Relaxed structures: Fm-3m SrO(100) on Cmc21 Y3GaO6(110)

6 cells of SrO(100) on 2 of Y3GaO6(110), with [011] along [1-10]; the film is strained by −1.2% and −2.9% in the plane and +1.3% along its normal. The learned potential PET-MAD placed the film on the substrate, for up to three pairs of terminations. DFT then relaxed up to 6 Å on each side of the interface, with the rest of the substrate held and the rest of the film rigid, and the same atoms of each slab alone.

The interface (12 Ga, 114 O, 42 Sr and 36 Y atoms), relaxed in r2SCAN+rVV10:
204
Lattice="0 7.0733 0 -10.7917 0 0 0 0 51.2" pbc="T T F"
O -9.279 6.769 6.704
O -3.883 6.769 6.704
O -9.419 2.819 6.947
O -4.023 2.819 6.947
Y -8.536 4.748 6.985
Y -3.14 4.748 6.985
Ga -8.586 1.254 7.436
Ga -3.191 1.254 7.436
O -6.8 1.378 7.766
O -1.404 1.378 7.766
O -6.862 4.736 8.249
O -1.466 4.736 8.249
Y -5.616 6.663 8.361
Y -0.22 6.663 8.361
O -9.616 4.93 8.807
O -4.22 4.93 8.807
Y -5.439 3.001 8.894
Y -0.043 3.001 8.894
O -9.523 1.089 9.125
O -4.128 1.089 9.125
O -6.798 6.801 10.258
O -1.402 6.801 10.258
Y -8.102 4.803 10.422
Y -2.706 4.803 10.422
O -6.875 2.923 10.631
O -1.479 2.923 10.631
O -9.578 3.186 10.93
O -4.182 3.186 10.93
Y -8.356 1.34 11.032
Y -2.96 1.34 11.032
O -9.396 6.394 11.646
O -4 6.394 11.646
Ga -5.814 6.576 11.808
Ga -0.419 6.576 11.808
O -6.783 5.096 12.412
O -1.387 5.096 12.412
Y -5.646 3.146 12.536
Y -0.25 3.146 12.536
O -6.591 0.837 12.872
O -1.195 0.837 12.872
O -9.289 1.512 13.41
O -3.893 1.512 13.41
Y -8.344 6.276 13.747
Y -2.948 6.276 13.747
O -9.481 4.327 13.87
O -4.085 4.327 13.87
Ga -8.512 2.847 14.474
Ga -3.117 2.847 14.474
O -6.692 3.04 14.628
O -1.296 3.04 14.628
Y -5.646 1.023 15.198
Y -0.25 1.023 15.198
O -6.874 6.235 15.367
O -1.478 6.235 15.367
O -9.572 6.527 15.599
O -4.176 6.527 15.599
Y -5.396 4.613 15.883
Y 0 4.613 15.883
O -9.481 2.587 16.052
O -4.085 2.587 16.052
O -6.783 1.337 17.126
O -1.387 1.337 17.126
Y -8.094 6.385 17.296
Y -2.698 6.385 17.296
O -6.874 4.471 17.579
O -1.478 4.471 17.579
O -9.572 4.762 17.812
O -4.176 4.762 17.812
Y -8.344 2.901 17.98
Y -2.948 2.901 17.98
O -9.39 0.884 18.55
O -3.994 0.884 18.55
Ga -5.814 1.077 18.704
Ga -0.419 1.077 18.704
O -6.783 6.67 19.308
O -1.387 6.67 19.308
Y -5.646 4.721 19.431
Y -0.25 4.721 19.431
O -6.591 2.412 19.768
O -1.195 2.412 19.768
O -9.289 3.087 20.306
O -3.893 3.087 20.306
Y -8.344 0.778 20.643
Y -2.948 0.778 20.643
O -9.481 5.902 20.766
O -4.085 5.902 20.766
Ga -3.109 4.421 21.308
Ga -8.521 4.419 21.374
O -6.707 4.597 21.518
O -1.305 4.603 21.563
Y -5.671 2.585 22.127
O -6.86 0.707 22.236
Y -0.24 2.608 22.187
O -1.456 0.767 22.262
O -4.161 1.018 22.502
O -9.529 1.039 22.569
Y -5.372 6.182 22.735
O -4.161 4.158 22.824
Y -10.763 6.22 22.814
O -9.462 4.195 22.978
O -6.91 2.809 24.074
Y -7.99 0.789 24.205
Y -2.674 0.901 24.234
O -1.305 2.835 24.168
O -6.879 6.026 24.361
O -1.501 6.025 24.363
Y -2.954 4.349 24.644
O -4.14 6.275 24.739
Y -8.318 4.461 24.911
O -9.556 6.4 24.913
O -4.063 2.451 25.287
Ga -5.83 2.639 25.663
Ga -0.752 2.837 26.052
O -6.659 1.093 26.262
O -1.254 1.086 26.307
O -9.965 3.772 26.264
Y -0.473 6.037 26.301
Y -5.596 6.243 26.268
O -6.461 4.202 26.434
O -1.871 4.264 26.548
O -4.588 6.246 28.258
Sr -2.643 1.024 28.53
O -0.75 6.199 28.564
Sr -2.695 4.418 28.8
Sr -9.807 0.957 28.888
Sr -6.343 0.997 28.907
Sr -9.781 4.336 28.86
Sr -6.326 4.347 28.935
O -4.45 2.663 29.019
O -0.861 2.662 29.014
O -8.048 6.201 28.964
O -8.072 2.652 29.164
O -2.669 0.848 31.436
O -9.876 0.884 31.445
O -2.676 4.486 31.43
Sr -0.867 6.207 31.425
O -6.243 0.879 31.489
Sr -4.434 2.652 31.467
Sr -0.892 2.661 31.455
O -9.878 4.443 31.485
O -6.232 4.454 31.501
Sr -8.068 6.197 31.473
Sr -4.461 6.218 31.525
Sr -8.07 2.667 31.564
Sr -9.86 0.898 34.078
Sr -6.263 0.898 34.078
Sr -2.666 0.898 34.078
O -8.062 2.667 34.078
O -4.464 2.667 34.078
O -0.867 2.667 34.078
Sr -9.86 4.435 34.078
Sr -6.263 4.435 34.078
Sr -2.666 4.435 34.078
O -8.062 6.203 34.078
O -4.464 6.203 34.078
O -0.867 6.203 34.078
O -9.86 0.898 36.686
O -6.263 0.898 36.686
O -2.666 0.898 36.686
Sr -8.062 2.667 36.686
Sr -4.464 2.667 36.686
Sr -0.867 2.667 36.686
O -9.86 4.435 36.686
O -6.263 4.435 36.686
O -2.666 4.435 36.686
Sr -8.062 6.203 36.686
Sr -4.464 6.203 36.686
Sr -0.867 6.203 36.686
Sr -9.86 0.898 39.293
Sr -6.263 0.898 39.293
Sr -2.666 0.898 39.293
O -8.062 2.667 39.293
O -4.464 2.667 39.293
O -0.867 2.667 39.293
Sr -9.86 4.435 39.293
Sr -6.263 4.435 39.293
Sr -2.666 4.435 39.293
O -8.062 6.203 39.293
O -4.464 6.203 39.293
O -0.867 6.203 39.293
O -9.861 0.9 41.895
O -6.263 0.9 41.895
O -2.666 0.9 41.895
Sr -8.062 2.668 41.901
Sr -4.465 2.668 41.901
Sr -0.867 2.668 41.901
O -9.861 4.437 41.895
O -6.263 4.437 41.895
O -2.666 4.437 41.895
Sr -8.062 6.205 41.901
Sr -4.465 6.205 41.901
Sr -0.867 6.205 41.901
O -8.062 2.663 44.404
O -4.465 2.663 44.404
O -0.868 2.663 44.404
O -8.062 6.2 44.404
O -4.465 6.2 44.404
O -0.868 6.2 44.404
Sr -9.86 0.898 44.487
Sr -6.263 0.898 44.487
Sr -2.666 0.898 44.487
Sr -9.86 4.435 44.487
Sr -6.263 4.435 44.487
Sr -2.666 4.435 44.487

The strained slab of Fm-3m SrO(100) alone (42 O and 42 Sr atoms), relaxed in r2SCAN+rVV10:
84
Lattice="0 7.0733 0 -10.7917 0 0 0 0 28.8" pbc="T T F"
Sr -9.867 0.903 6.62
Sr -6.269 0.903 6.62
Sr -2.672 0.903 6.62
Sr -9.867 4.44 6.62
Sr -6.269 4.44 6.62
Sr -2.672 4.44 6.62
O -8.068 2.671 6.684
O -4.471 2.671 6.684
O -0.874 2.671 6.684
O -8.068 6.208 6.684
O -4.471 6.208 6.684
O -0.874 6.208 6.684
O -9.867 0.904 9.17
O -6.269 0.904 9.17
O -2.672 0.904 9.17
Sr -8.068 2.672 9.197
Sr -4.471 2.672 9.197
Sr -0.874 2.672 9.197
O -9.867 4.441 9.17
O -6.269 4.441 9.17
O -2.672 4.441 9.17
Sr -8.068 6.209 9.197
Sr -4.471 6.209 9.197
Sr -0.874 6.209 9.197
Sr -9.866 0.904 11.792
Sr -6.269 0.904 11.792
Sr -2.672 0.904 11.792
O -8.068 2.672 11.792
O -4.47 2.672 11.792
O -0.873 2.672 11.792
Sr -9.866 4.441 11.792
Sr -6.269 4.441 11.792
Sr -2.672 4.441 11.792
O -8.068 6.209 11.792
O -4.47 6.209 11.792
O -0.873 6.209 11.792
O -9.866 0.904 14.4
O -6.269 0.904 14.4
O -2.672 0.904 14.4
Sr -8.068 2.672 14.4
Sr -4.47 2.672 14.4
Sr -0.873 2.672 14.4
O -9.866 4.441 14.4
O -6.269 4.441 14.4
O -2.672 4.441 14.4
Sr -8.068 6.209 14.4
Sr -4.47 6.209 14.4
Sr -0.873 6.209 14.4
Sr -9.866 0.904 17.008
Sr -6.269 0.904 17.008
Sr -2.672 0.904 17.008
O -8.068 2.672 17.008
O -4.47 2.672 17.008
O -0.873 2.672 17.008
Sr -9.866 4.441 17.008
Sr -6.269 4.441 17.008
Sr -2.672 4.441 17.008
O -8.068 6.209 17.008
O -4.47 6.209 17.008
O -0.873 6.209 17.008
O -9.867 0.906 19.609
O -6.269 0.906 19.609
O -2.672 0.906 19.609
Sr -8.068 2.674 19.615
Sr -4.471 2.674 19.615
Sr -0.873 2.674 19.615
O -9.867 4.443 19.609
O -6.269 4.443 19.609
O -2.672 4.443 19.609
Sr -8.068 6.21 19.615
Sr -4.471 6.21 19.615
Sr -0.873 6.21 19.615
O -8.068 2.669 22.118
O -4.471 2.669 22.118
O -0.874 2.669 22.118
O -8.068 6.206 22.118
O -4.471 6.206 22.118
O -0.874 6.206 22.118
Sr -9.866 0.904 22.201
Sr -6.269 0.904 22.201
Sr -2.671 0.904 22.201
Sr -9.866 4.44 22.201
Sr -6.269 4.44 22.201
Sr -2.671 4.44 22.201
